Relaxed structures: P-62m TaN(10-10) on Fd-3m ZnGa2O4(111)

4 cells of TaN(10-10) on 2 of ZnGa2O4(111), with [1-213] along [1-10]; the film is strained by +1.3% and −1.9% in the plane and +0.6% along its normal. The learned potential PET-MAD placed the film on the substrate, for up to three pairs of terminations. DFT then relaxed up to 6 Å on each side of the interface, with the rest of the substrate held and the rest of the film rigid, and the same atoms of each slab alone.

The interface (32 Ga, 36 N, 64 O, 36 Ta and 16 Zn atoms), relaxed in r2SCAN+rVV10:
184
Lattice="-2.9424 5.0964 0 -8.8272 -5.0964 0 0 0 44.8" pbc="T T F"
Ga -5.886 3.393 6.62
Zn -5.973 -3.449 7.321
Zn -2.861 1.744 7.354
O -2.982 -0.127 7.465
O -7.248 2.604 7.482
O -4.54 2.577 7.473
O -7.443 -2.467 7.639
O -8.798 -0.116 7.641
O -10.18 -2.481 7.683
O -5.845 0.022 7.789
O -0.044 -0.025 7.773
Ga -8.789 -3.37 8.632
Ga -7.383 -0.867 8.613
Ga -10.254 -0.83 8.63
Ga -4.491 -0.826 8.816
Ga -5.906 1.618 8.817
Ga -4.317 4.302 8.845
O -2.935 -1.694 9.664
O -8.808 -1.688 9.77
O -7.503 -4.332 9.909
O -5.855 -1.556 9.946
O -7.217 0.804 9.947
O -4.504 0.796 9.924
O -1.366 0.766 9.948
O -2.961 3.531 9.949
Zn -5.932 -3.425 10.575
Zn -2.898 1.725 10.611
Ga -8.792 -5.076 11.151
Ga -5.921 -0.02 11.178
Zn -8.835 -1.703 11.698
Zn -2.934 -1.694 11.757
O -8.827 -3.553 12.427
O -10.433 -0.772 12.427
O -7.222 -0.772 12.427
O -4.548 -0.772 12.427
O -1.337 -0.772 12.427
O -5.885 1.544 12.427
O -5.885 -3.398 12.537
O -2.942 1.699 12.537
Ga -7.356 -4.247 13.574
Ga -5.885 -1.699 13.574
Ga -7.356 0.849 13.574
Ga -4.414 0.849 13.574
Ga -1.471 0.849 13.574
Ga -2.942 3.398 13.574
O -5.885 0 14.61
O 0 0 14.61
O -7.222 -2.626 14.72
O -4.548 -2.626 14.72
O -8.827 0.155 14.72
O -2.942 0.155 14.72
O -4.279 2.471 14.72
O -1.606 2.471 14.72
Zn -8.827 -1.699 15.375
Zn -2.942 -1.699 15.375
Ga -5.885 -3.398 15.976
Ga -2.942 1.699 15.976
Zn -5.885 0 16.577
Zn 0 0 16.577
O -7.222 -4.169 17.232
O -5.885 -1.854 17.232
O -7.49 0.927 17.232
O -4.279 0.927 17.232
O -1.605 0.927 17.232
O -2.942 3.243 17.232
O -8.827 -1.699 17.342
O -2.942 -1.699 17.342
Ga -7.356 -2.548 18.379
Ga -4.414 -2.548 18.379
Ga -8.827 0 18.379
Ga -2.942 0 18.379
Ga -4.414 2.548 18.379
Ga -1.471 2.548 18.379
O -5.885 -3.398 19.415
O -2.942 1.699 19.415
O -8.827 -3.243 19.525
O -10.164 -0.927 19.525
O -7.49 -0.927 19.525
O -4.279 -0.927 19.525
O -1.605 -0.927 19.525
O -5.885 1.854 19.525
Zn -5.894 -0.002 20.07
Zn -8.818 -5.09 20.175
Ga -5.847 3.377 20.726
Ga -8.858 -1.684 20.794
Zn -8.88 1.636 21.351
Zn -2.931 1.77 21.369
O -7.233 2.569 21.947
O -7.487 -2.457 22.005
O -2.941 -0.121 21.964
O -10.172 -2.449 22.132
O -8.856 -0.167 22.112
O -5.903 0.019 22.085
O -4.575 2.64 22.06
O -11.731 -0.021 22.165
Ga -4.464 -0.877 22.852
Ga -1.463 -0.783 23.14
Ga -8.793 -3.418 23.156
Ga -7.358 -0.851 23.162
Ga -5.912 1.684 23.164
Ga -10.293 -0.866 23.41
O -3.066 -1.613 24.092
O -8.677 -1.765 24.303
O -5.846 -1.597 24.302
O -7.133 0.715 24.33
O -7.502 -4.251 24.37
O -1.255 0.744 24.363
O -4.531 0.902 24.396
O -3.082 3.545 24.388
Zn -8.748 1.559 25.065
Zn -2.766 1.723 25.075
Ga -4.279 -0.906 25.425
Ta -8.489 -3.599 26.203
Ta -7.032 -1.023 26.23
Ta -5.479 1.475 26.317
Ta -3.96 4.05 26.267
N -10.172 -2.613 26.473
N -2.768 -0.121 26.482
N -8.676 -0.038 26.478
N -7.159 2.481 26.48
Ta -9.904 -1.053 27.797
Ta -8.456 1.502 27.865
Ta -2.543 1.489 27.86
N -7.636 -4.065 28.022
N -6.174 -1.525 28.044
Ta -4.016 -1.066 27.973
N -4.666 1.007 28.098
N -3.188 3.573 28.07
N -9.791 -2.818 29.114
N -8.333 -0.264 29.115
N -2.422 -0.274 29.141
N -6.858 2.261 29.14
Ta -7.733 -2.314 29.341
Ta -6.262 0.227 29.36
Ta -0.352 0.229 29.352
Ta -4.764 2.77 29.368
N -7.987 -3.861 30.855
Ta -4.78 -2.327 30.891
N -6.525 -1.317 30.858
Ta -9.188 0.223 30.876
Ta -3.297 0.225 30.89
N -5.045 1.228 30.869
Ta -1.822 2.773 30.876
N -3.564 3.781 30.865
Ta -7.708 -2.326 32.367
Ta -6.237 0.222 32.367
Ta -0.352 0.222 32.367
Ta -4.766 2.77 32.367
N -9.79 -2.823 32.644
N -8.319 -0.275 32.644
N -2.435 -0.275 32.644
N -6.848 2.273 32.644
N -7.584 -4.097 33.6
N -6.113 -1.549 33.6
N -4.641 0.999 33.6
N -3.17 3.547 33.6
Ta -9.914 -1.053 33.888
Ta -4.03 -1.053 33.888
Ta -8.443 1.495 33.888
Ta -2.558 1.495 33.888
Ta -8.433 -3.608 35.372
N -10.189 -2.595 35.406
Ta -6.962 -1.059 35.372
N -8.718 -0.047 35.406
N -2.833 -0.047 35.406
Ta -5.491 1.489 35.372
N -7.246 2.501 35.406
Ta -4.02 4.037 35.372
Ta -9.965 -1.026 36.905
Ta -4.08 -1.026 36.905
Ta -8.493 1.522 36.905
Ta -2.608 1.522 36.905
N -7.637 -4.068 37.248
N -6.166 -1.52 37.248
N -4.695 1.028 37.248
N -3.224 3.576 37.248
N -9.887 -2.772 38.206
Ta -7.907 -2.213 38.177
N -8.416 -0.224 38.206
N -2.531 -0.224 38.206
Ta -6.435 0.336 38.177
Ta -0.551 0.336 38.177
N -6.945 2.324 38.206
Ta -4.964 2.884 38.177

The strained slab of P-62m TaN(10-10) alone (36 N and 36 Ta atoms), relaxed in r2SCAN+rVV10:
72
Lattice="-2.9424 5.0964 0 -8.8272 -5.0964 0 0 0 25.6" pbc="T T F"
Ta -8.738 -3.468 6.922
Ta -7.267 -0.92 6.922
Ta -5.795 1.628 6.922
Ta -4.324 4.176 6.922
N -4.507 -2.512 6.988
N -8.921 0.036 6.988
N -3.036 0.036 6.988
N -1.565 2.584 6.988
Ta -10.127 -0.965 8.362
Ta -4.242 -0.965 8.362
Ta -8.656 1.583 8.362
Ta -2.771 1.583 8.362
N -7.848 -3.979 8.641
N -6.377 -1.431 8.641
N -4.906 1.117 8.641
N -3.435 3.665 8.641
N -10.034 -2.718 9.672
N -8.562 -0.17 9.672
N -2.678 -0.17 9.672
N -7.091 2.379 9.672
Ta -7.956 -2.219 9.911
Ta -6.485 0.329 9.911
Ta -0.6 0.329 9.911
Ta -5.014 2.877 9.911
N -8.221 -3.764 11.416
Ta -5.004 -2.225 11.425
N -6.75 -1.216 11.416
Ta -9.418 0.323 11.425
Ta -3.533 0.323 11.425
N -5.278 1.332 11.416
Ta -2.062 2.872 11.425
N -3.807 3.881 11.416
Ta -7.946 -2.224 12.915
Ta -6.475 0.325 12.915
Ta -0.59 0.325 12.915
Ta -5.003 2.873 12.915
N -10.028 -2.721 13.193
N -8.557 -0.172 13.193
N -2.672 -0.172 13.193
N -7.086 2.376 13.193
N -7.821 -3.994 14.148
N -6.35 -1.446 14.148
N -4.879 1.102 14.148
N -3.408 3.65 14.148
Ta -10.152 -0.95 14.436
Ta -4.267 -0.95 14.436
Ta -8.681 1.598 14.436
Ta -2.796 1.598 14.436
Ta -8.671 -3.505 15.92
Ta -7.2 -0.957 15.92
Ta -5.729 1.591 15.92
Ta -4.257 4.139 15.92
N -4.542 -2.493 15.954
N -8.955 0.055 15.954
N -3.07 0.055 15.954
N -1.599 2.604 15.954
Ta -10.202 -0.924 17.454
Ta -4.317 -0.924 17.454
Ta -8.731 1.625 17.454
Ta -2.846 1.625 17.454
N -7.875 -3.966 17.796
N -6.404 -1.418 17.796
N -4.933 1.131 17.796
N -3.461 3.679 17.796
Ta -8.144 -2.11 18.726
Ta -6.673 0.438 18.726
Ta -0.788 0.438 18.726
Ta -5.202 2.986 18.726
N -10.125 -2.67 18.755
N -8.654 -0.121 18.755
N -2.769 -0.121 18.755
N -7.182 2.427 18.755

The interface (32 Ga, 36 N, 64 O, 36 Ta and 16 Zn atoms), relaxed in r2SCAN+rVV10:
184
Lattice="-2.9424 5.0964 0 -8.8272 -5.0964 0 0 0 44.8" pbc="T T F"
Ga -5.886 3.393 6.52
Zn -5.973 -3.449 7.221
Zn -2.861 1.744 7.254
O -2.982 -0.127 7.365
O -7.248 2.604 7.382
O -4.54 2.577 7.373
O -7.443 -2.467 7.539
O -8.798 -0.116 7.541
O -10.18 -2.481 7.583
O -5.845 0.022 7.689
O -0.044 -0.025 7.673
Ga -8.789 -3.37 8.531
Ga -7.383 -0.867 8.513
Ga -10.254 -0.83 8.529
Ga -4.491 -0.826 8.716
Ga -5.906 1.618 8.717
Ga -4.317 4.302 8.745
O -2.935 -1.694 9.563
O -8.808 -1.688 9.67
O -7.503 -4.332 9.809
O -5.855 -1.556 9.845
O -7.217 0.804 9.847
O -4.504 0.796 9.824
O -1.366 0.766 9.848
O -2.961 3.531 9.849
Zn -5.932 -3.425 10.475
Zn -2.898 1.725 10.51
Ga -8.792 -5.076 11.051
Ga -5.921 -0.02 11.077
Zn -8.835 -1.703 11.598
Zn -2.934 -1.694 11.657
O -8.827 -3.553 12.327
O -10.433 -0.772 12.327
O -7.222 -0.772 12.327
O -4.548 -0.772 12.327
O -1.337 -0.772 12.327
O -5.885 1.544 12.327
O -5.885 -3.398 12.437
O -2.942 1.699 12.437
Ga -7.356 -4.247 13.473
Ga -5.885 -1.699 13.473
Ga -7.356 0.849 13.473
Ga -4.414 0.849 13.473
Ga -1.471 0.849 13.473
Ga -2.942 3.398 13.473
O -5.885 0 14.51
O 0 0 14.51
O -7.222 -2.626 14.62
O -4.548 -2.626 14.62
O -8.827 0.155 14.62
O -2.942 0.155 14.62
O -4.279 2.471 14.62
O -1.606 2.471 14.62
Zn -8.827 -1.699 15.275
Zn -2.942 -1.699 15.275
Ga -5.885 -3.398 15.876
Ga -2.942 1.699 15.876
Zn -5.885 0 16.477
Zn 0 0 16.477
O -7.222 -4.169 17.132
O -5.885 -1.854 17.132
O -7.49 0.927 17.132
O -4.279 0.927 17.132
O -1.605 0.927 17.132
O -2.942 3.243 17.132
O -8.827 -1.699 17.242
O -2.942 -1.699 17.242
Ga -7.356 -2.548 18.278
Ga -4.414 -2.548 18.278
Ga -8.827 0 18.278
Ga -2.942 0 18.278
Ga -4.414 2.548 18.278
Ga -1.471 2.548 18.278
O -5.885 -3.398 19.315
O -2.942 1.699 19.315
O -8.827 -3.243 19.425
O -10.164 -0.927 19.425
O -7.49 -0.927 19.425
O -4.279 -0.927 19.425
O -1.605 -0.927 19.425
O -5.885 1.854 19.425
Zn -5.901 0.002 19.938
Zn -8.825 -5.089 20.086
Ga -5.813 3.351 20.63
Ga -8.862 -1.672 20.702
Zn -8.872 1.671 21.274
Zn -2.934 1.74 21.279
O -2.912 -0.177 21.826
O -7.539 -2.464 21.932
O -6.04 0.065 21.914
O -7.191 2.596 21.852
O -10.209 -2.404 22.03
O -4.552 2.64 21.971
O -8.894 -0.139 22.057
O -0.02 0.007 22.075
Ga -4.537 -0.795 22.605
Ga -8.869 -3.391 23.074
Ga -7.364 -0.845 23.1
Ga -1.516 -0.809 23.085
Ga -5.907 1.696 23.112
Ga -10.374 -0.808 23.261
O -5.774 -1.691 23.931
O -4.396 0.685 23.884
O -1.47 0.856 24.146
O -8.741 -1.715 24.216
O -5.846 3.339 24.231
O -7.187 0.745 24.266
O -7.715 -4.278 24.385
O -3.119 3.731 24.403
Zn -8.941 1.611 24.875
Zn -3.025 1.824 24.885
Ga -4.593 -0.761 25.176
Ta -0.625 0.372 26.001
Ta -8.22 -2.07 26.245
Ta -5.165 3.014 26.305
N -2.766 -0.062 26.45
Ta -6.654 0.493 26.356
N -10.154 -2.699 26.453
N -8.697 -0.032 26.474
N -7.219 2.532 26.491
N -7.964 -3.913 27.349
N -6.517 -1.323 27.412
N -3.487 3.767 27.356
N -5.002 1.227 27.452
Ta -5.912 -3.369 27.699
Ta -10.273 -0.841 27.702
Ta -2.892 1.697 27.668
Ta -4.422 -0.816 27.763
Ta -8.815 -3.405 29.146
Ta -4.38 4.261 29.147
N -4.697 -2.371 29.218
Ta -7.37 -0.842 29.191
N -9.11 0.18 29.206
N -3.188 0.173 29.21
Ta -5.878 1.729 29.209
N -1.728 2.713 29.197
Ta -5.896 -3.376 30.701
Ta -10.303 -0.831 30.695
Ta -4.417 -0.827 30.704
Ta -2.94 1.721 30.69
N -7.98 -3.873 30.956
N -6.504 -1.324 30.971
N -5.024 1.226 30.977
N -3.56 3.775 30.953
N -10.177 -2.599 31.928
N -8.706 -0.051 31.928
N -2.821 -0.051 31.928
N -7.235 2.497 31.928
Ta -8.095 -2.102 32.206
Ta -6.624 0.446 32.206
Ta -0.739 0.446 32.206
Ta -5.153 2.994 32.206
N -8.359 -3.651 33.722
Ta -5.152 -2.105 33.704
N -6.888 -1.103 33.722
Ta -9.566 0.444 33.704
Ta -3.681 0.444 33.704
N -5.417 1.445 33.722
Ta -2.21 2.992 33.704
N -3.946 3.994 33.722
Ta -8.11 -2.097 35.221
Ta -6.639 0.452 35.221
Ta -0.754 0.452 35.221
Ta -5.168 3 35.221
N -10.199 -2.59 35.459
N -8.728 -0.042 35.459
N -2.843 -0.042 35.459
N -7.257 2.506 35.459
N -8.018 -3.85 36.537
N -6.546 -1.302 36.537
N -5.075 1.247 36.537
N -3.604 3.795 36.537
Ta -10.272 -0.85 36.772
Ta -4.387 -0.85 36.772
Ta -8.8 1.699 36.772
Ta -2.916 1.699 36.772
N -4.58 -2.435 38.126
N -8.994 0.113 38.126
N -3.109 0.113 38.126
N -1.638 2.661 38.126
Ta -8.841 -3.379 38.28
Ta -7.37 -0.83 38.28
Ta -1.485 -0.83 38.28
Ta -5.898 1.718 38.28

The strained slab of P-62m TaN(10-10) alone (36 N and 36 Ta atoms), relaxed in r2SCAN+rVV10:
72
Lattice="-2.9424 5.0964 0 -8.8272 -5.0964 0 0 0 25.6" pbc="T T F"
Ta -8.228 -2.053 6.836
Ta -6.756 0.495 6.836
Ta -0.872 0.496 6.836
Ta -5.285 3.044 6.836
N -10.202 -2.612 6.95
N -8.731 -0.064 6.95
N -2.847 -0.064 6.95
N -7.26 2.484 6.95
N -7.977 -3.897 7.827
N -6.505 -1.348 7.827
N -5.034 1.2 7.826
N -3.563 3.748 7.826
Ta -5.924 -3.383 8.194
Ta -10.338 -0.835 8.194
Ta -4.453 -0.835 8.194
Ta -2.982 1.713 8.194
Ta -8.841 -3.398 9.654
N -4.705 -2.387 9.684
Ta -7.37 -0.85 9.654
Ta -1.485 -0.85 9.654
N -9.119 0.161 9.684
N -3.234 0.161 9.684
Ta -5.899 1.699 9.654
N -1.763 2.71 9.684
Ta -5.915 -3.387 11.184
Ta -10.328 -0.839 11.184
Ta -4.444 -0.839 11.184
Ta -2.972 1.709 11.184
N -7.997 -3.884 11.44
N -6.525 -1.336 11.44
N -5.054 1.212 11.44
N -3.583 3.761 11.44
N -10.201 -2.611 12.407
N -8.73 -0.063 12.407
N -2.845 -0.063 12.407
N -7.259 2.486 12.407
Ta -8.119 -2.114 12.685
Ta -6.648 0.434 12.685
Ta -0.763 0.434 12.685
Ta -5.177 2.983 12.685
N -8.383 -3.663 14.201
Ta -5.177 -2.116 14.183
N -6.912 -1.114 14.201
Ta -9.59 0.432 14.183
Ta -3.705 0.432 14.183
N -5.441 1.434 14.201
Ta -2.234 2.98 14.183
N -3.97 3.982 14.201
Ta -8.134 -2.108 15.7
Ta -6.663 0.44 15.7
Ta -0.778 0.44 15.7
Ta -5.192 2.988 15.7
N -10.223 -2.602 15.938
N -8.752 -0.053 15.938
N -2.867 -0.053 15.938
N -7.281 2.495 15.938
N -8.042 -3.862 17.016
N -6.57 -1.313 17.016
N -5.099 1.235 17.016
N -3.628 3.783 17.016
Ta -10.296 -0.861 17.251
Ta -4.411 -0.861 17.251
Ta -8.825 1.687 17.251
Ta -2.94 1.687 17.251
N -4.604 -2.447 18.605
N -9.018 0.101 18.605
N -3.133 0.101 18.605
N -1.662 2.649 18.605
Ta -8.865 -3.39 18.759
Ta -7.394 -0.842 18.759
Ta -1.509 -0.842 18.759
Ta -5.922 1.706 18.759

The interface (32 Ga, 36 N, 64 O, 36 Ta and 16 Zn atoms), relaxed in r2SCAN+rVV10:
184
Lattice="-2.9424 5.0964 0 -8.8272 -5.0964 0 0 0 46.08" pbc="T T F"
Ga -5.886 3.393 6.941
Zn -5.973 -3.449 7.641
Zn -2.861 1.744 7.675
O -2.982 -0.127 7.785
O -7.248 2.604 7.802
O -4.54 2.577 7.793
O -10.18 -2.481 8.003
O -7.443 -2.467 7.96
O -8.798 -0.116 7.961
O -5.845 0.022 8.109
O -0.044 -0.025 8.093
Ga -7.383 -0.867 8.933
Ga -10.254 -0.83 8.95
Ga -8.789 -3.37 8.952
Ga -4.491 -0.826 9.137
Ga -5.906 1.618 9.137
Ga -4.317 4.302 9.165
O -2.935 -1.694 9.984
O -8.808 -1.688 10.09
O -7.503 -4.332 10.229
O -4.504 0.796 10.244
O -5.855 -1.556 10.266
O -7.217 0.804 10.268
O -1.366 0.766 10.268
O -2.961 3.531 10.27
Zn -5.932 -3.425 10.895
Zn -2.898 1.725 10.931
Ga -8.792 -5.076 11.472
Ga -5.921 -0.02 11.498
Zn -8.835 -1.703 12.019
Zn -2.934 -1.694 12.077
O -8.827 -3.553 12.748
O -10.433 -0.772 12.748
O -7.222 -0.772 12.748
O -4.548 -0.772 12.748
O -1.337 -0.772 12.748
O -5.885 1.544 12.748
O -5.885 -3.398 12.857
O -2.942 1.699 12.857
Ga -7.356 -4.247 13.894
Ga -5.885 -1.699 13.894
Ga -7.356 0.849 13.894
Ga -4.414 0.849 13.894
Ga -1.471 0.849 13.894
Ga -2.942 3.398 13.894
O -5.885 0 14.931
O 0 0 14.931
O -7.222 -2.626 15.04
O -4.548 -2.626 15.04
O -8.827 0.155 15.04
O -2.942 0.155 15.04
O -4.279 2.471 15.04
O -1.606 2.471 15.04
Zn -8.827 -1.699 15.696
Zn -2.942 -1.699 15.696
Ga -5.885 -3.398 16.296
Ga -2.942 1.699 16.296
Zn -5.885 0 16.897
Zn 0 0 16.897
O -7.222 -4.169 17.553
O -5.885 -1.854 17.553
O -7.49 0.927 17.553
O -4.279 0.927 17.553
O -1.605 0.927 17.553
O -2.942 3.243 17.553
O -8.827 -1.699 17.662
O -2.942 -1.699 17.662
Ga -7.356 -2.548 18.699
Ga -4.414 -2.548 18.699
Ga -8.827 0 18.699
Ga -2.942 0 18.699
Ga -4.414 2.548 18.699
Ga -1.471 2.548 18.699
O -5.885 -3.398 19.736
O -2.942 1.699 19.736
O -8.827 -3.243 19.845
O -10.164 -0.927 19.845
O -7.49 -0.927 19.845
O -4.279 -0.927 19.845
O -1.605 -0.927 19.845
O -5.885 1.854 19.845
Zn -5.899 0.002 20.397
Zn -8.827 -5.09 20.478
Ga -8.832 -1.69 21.107
Ga -5.826 3.36 21.07
Zn -5.928 -3.415 21.697
Zn -2.915 1.724 21.703
O -2.904 -0.188 22.344
O -7.204 2.616 22.34
O -10.148 -2.45 22.422
O -7.498 -2.418 22.353
O -8.858 -0.163 22.406
O -0.065 0.032 22.427
O -5.993 0.069 22.36
O -4.567 2.598 22.358
Ga -4.518 -0.795 23.16
Ga -8.829 -3.409 23.493
Ga -7.375 -0.81 23.516
Ga -5.904 1.692 23.537
Ga -4.385 4.233 23.518
Ga -10.359 -0.791 23.564
O -5.799 -1.532 24.438
O -4.464 0.669 24.408
O -7.515 -4.247 24.496
O -2.962 3.558 24.517
O -8.717 -1.735 24.71
O -7.223 0.778 24.668
O -1.357 0.758 24.723
O -5.644 3.226 24.756
Zn -5.997 -3.358 25.082
Zn -3.069 1.81 25.114
Ga -5.071 -0.428 25.876
N -4.68 -2.379 26.663
N -3.162 0.098 26.659
N -9.073 0.212 26.656
N -1.751 2.581 26.678
Ta -8.741 -1.746 26.763
Ta -1.19 0.654 26.751
Ta -5.641 3.19 26.802
Ta -7.156 0.757 26.969
N -8.803 -3.425 28.28
Ta -10.007 0.66 28.339
Ta -4.096 0.685 28.343
Ta -2.641 3.18 28.341
N -4.378 4.195 28.295
Ta -5.622 -1.882 28.359
N -7.377 -0.871 28.354
N -5.86 1.693 28.39
Ta -8.528 -1.894 29.826
Ta -1.156 0.649 29.818
Ta -7.054 0.659 29.883
Ta -5.571 3.204 29.852
N -4.724 -2.377 30.127
N -9.142 0.161 30.13
N -3.241 0.157 30.116
N -1.775 2.698 30.124
N -8.398 -3.667 31.071
N -6.927 -1.123 31.082
N -5.444 1.435 31.091
N -3.976 3.979 31.077
Ta -6.321 -3.166 31.355
Ta -10.731 -0.618 31.355
Ta -4.845 -0.617 31.36
Ta -3.367 1.928 31.353
Ta -9.254 -3.168 32.852
N -5.12 -2.157 32.851
Ta -7.783 -0.62 32.852
Ta -1.898 -0.62 32.852
N -9.534 0.391 32.851
N -3.649 0.391 32.851
Ta -6.312 1.928 32.852
N -2.178 2.939 32.851
Ta -6.325 -3.16 34.37
Ta -10.739 -0.612 34.37
Ta -4.854 -0.612 34.37
Ta -3.383 1.936 34.37
N -8.411 -3.656 34.62
N -6.94 -1.107 34.62
N -5.469 1.441 34.62
N -3.998 3.989 34.62
N -4.748 -2.373 35.644
N -9.161 0.175 35.644
N -3.276 0.175 35.644
N -1.805 2.724 35.644
Ta -8.532 -1.888 35.851
Ta -7.061 0.66 35.851
Ta -1.176 0.66 35.851
Ta -5.59 3.208 35.851
N -8.79 -3.441 37.349
N -7.319 -0.892 37.349
N -5.848 1.656 37.349
N -4.376 4.204 37.349
Ta -5.58 -1.893 37.46
Ta -9.993 0.655 37.46
Ta -4.108 0.655 37.46
Ta -2.637 3.203 37.46
Ta -8.69 -1.8 38.729
Ta -7.219 0.748 38.729
Ta -1.334 0.748 38.729
Ta -5.748 3.296 38.729
N -4.641 -2.439 39.144
N -9.055 0.109 39.144
N -3.17 0.109 39.144
N -1.699 2.657 39.144

The strained slab of P-62m TaN(10-10) alone (36 N and 36 Ta atoms), relaxed in r2SCAN+rVV10:
72
Lattice="-2.9424 5.0964 0 -8.8272 -5.0964 0 0 0 25.6" pbc="T T F"
N -8.845 -0.011 6.43
N -2.96 -0.011 6.431
N -7.374 2.537 6.43
N -1.489 2.537 6.431
Ta -8.59 -1.857 6.96
Ta -7.119 0.692 6.96
Ta -1.234 0.692 6.96
Ta -5.648 3.24 6.96
Ta -5.483 -1.948 8.166
Ta -9.897 0.601 8.166
Ta -4.012 0.601 8.166
Ta -2.541 3.149 8.166
N -8.687 -3.498 8.371
N -7.216 -0.949 8.37
N -5.745 1.599 8.37
N -4.274 4.147 8.371
Ta -8.459 -1.931 9.824
Ta -6.988 0.617 9.824
Ta -1.103 0.617 9.824
Ta -5.516 3.165 9.824
N -4.694 -2.406 10.009
N -9.108 0.143 10.009
N -3.223 0.143 10.009
N -1.752 2.691 10.009
N -8.336 -3.701 11.045
N -6.865 -1.152 11.045
N -5.393 1.396 11.045
N -3.922 3.944 11.045
Ta -6.261 -3.2 11.296
Ta -10.674 -0.652 11.296
Ta -4.789 -0.652 11.296
Ta -3.318 1.896 11.296
Ta -9.199 -3.202 12.801
N -5.066 -2.191 12.801
Ta -7.728 -0.654 12.801
Ta -1.843 -0.654 12.801
N -9.479 0.357 12.801
N -3.594 0.357 12.801
Ta -6.257 1.894 12.801
N -2.123 2.906 12.801
Ta -6.27 -3.194 14.32
Ta -10.684 -0.645 14.32
Ta -4.799 -0.645 14.32
Ta -3.328 1.903 14.32
N -8.356 -3.689 14.57
N -6.885 -1.141 14.57
N -5.414 1.407 14.57
N -3.943 3.955 14.57
N -4.693 -2.407 15.593
N -9.106 0.142 15.593
N -3.221 0.142 15.593
N -1.75 2.69 15.593
Ta -8.477 -1.922 15.801
Ta -7.006 0.626 15.801
Ta -1.121 0.626 15.801
Ta -5.535 3.174 15.801
N -8.735 -3.474 17.299
N -7.264 -0.926 17.299
N -5.793 1.622 17.299
N -4.321 4.17 17.299
Ta -5.524 -1.927 17.409
Ta -9.938 0.621 17.409
Ta -4.053 0.621 17.409
Ta -2.582 3.17 17.409
Ta -8.635 -1.834 18.679
Ta -7.164 0.714 18.679
Ta -1.279 0.714 18.679
Ta -5.693 3.263 18.679
N -4.586 -2.473 19.094
N -9 0.075 19.094
N -3.115 0.075 19.094
N -1.644 2.623 19.094
